Relaxed crystal structures

Ca2Co3O8 (P-1), relaxed in r2SCAN+U+rVV10:
{"group": "P-1", "cell": {"a": 4.887, "b": 5.708, "c": 6.084, "alpha": 116.77, "beta": 107.31, "gamma": 90.12}, "sites": [["Ca", "2i", 0.1729, 0.7218, 0.4512], ["Co", "1a", 0, 0, 0], ["Co", "2i", 0.4952, 0.2559, 0.0005], ["O", "2i", 0.1054, 0.6819, 0.8096], ["O", "2i", 0.1154, 0.1239, 0.8015], ["O", "2i", 0.4034, 0.0886, 0.1934], ["O", "2i", 0.4651, 0.5895, 0.2065]]}

Co2SiO4 (Fd-3m), relaxed in r2SCAN+U+rVV10:
{"group": "Fd-3m", "origin": 2, "cell": {"a": 8.132}, "sites": [["Si", "8a", 0.125, 0.125, 0.125], ["Co", "16d", 0.5, 0.5, 0.5], ["O", "32e", 0.2424, 0.2424, 0.2424]]}

CoReO4 (C2/m), relaxed in r2SCAN+U+rVV10:
{"group": "C2/m", "cell": {"a": 9.338, "b": 5.769, "c": 4.697, "beta": 92.37}, "sites": [["Re", "4g", 0, 0.2276, 0], ["Co", "4i", 0.7352, 0, 0.5095], ["O", "4i", 0.8906, 0, 0.2137], ["O", "4i", 0.4101, 0, 0.1839], ["O", "8j", 0.1406, 0.2408, 0.2791]]}

Co2TiO4 (Fd-3m), relaxed in r2SCAN+U+rVV10:
{"group": "Fd-3m", "origin": 2, "cell": {"a": 8.425}, "sites": [["Ti", "8a", 0.125, 0.125, 0.125], ["Co", "16d", 0.5, 0.5, 0.5], ["O", "32e", 0.2511, 0.2511, 0.2511]]}

CaCoSi2O6 (C2/c), relaxed in r2SCAN+U+rVV10:
{"group": "C2/c", "cell": {"a": 9.777, "b": 8.903, "c": 5.24, "beta": 105.33}, "sites": [["Ca", "4e", 0, 0.2998, 0.25], ["Co", "4e", 0, 0.9078, 0.25], ["Si", "8f", 0.2871, 0.0932, 0.231], ["O", "8f", 0.1171, 0.0896, 0.1468], ["O", "8f", 0.3608, 0.2502, 0.3247], ["O", "8f", 0.3511, 0.0204, 0.9929]]}

Co2TiO4 (Imma), relaxed in r2SCAN+U+rVV10:
{"group": "Imma", "cell": {"a": 5.891, "b": 5.974, "c": 8.55}, "sites": [["Co", "4e", 0, 0.25, 0.8639], ["Ti", "4b", 0, 0, 0.5], ["Co", "4c", 0.25, 0.25, 0.25], ["O", "8h", 0, 0.9882, 0.7273], ["O", "8i", 0.2767, 0.25, -0.0007]]}

Co2TiO4 (R3m), relaxed in r2SCAN+U+rVV10:
{"group": "R3m", "cell": {"a": 5.935, "c": 14.757}, "sites": [["Ti", "3a", 0, 0, 0.128], ["Ti", "3a", 0, 0, 0.5099], ["Co", "3a", 0, 0, 0.8669], ["Co", "9b", 0.5019, 0.4981, -0.0003], ["O", "3a", 0, 0, 0.2526], ["O", "3a", 0, 0, 0.7377], ["O", "9b", 0.1714, 0.8286, 0.0879], ["O", "9b", 0.8204, 0.1796, 0.9114]]}
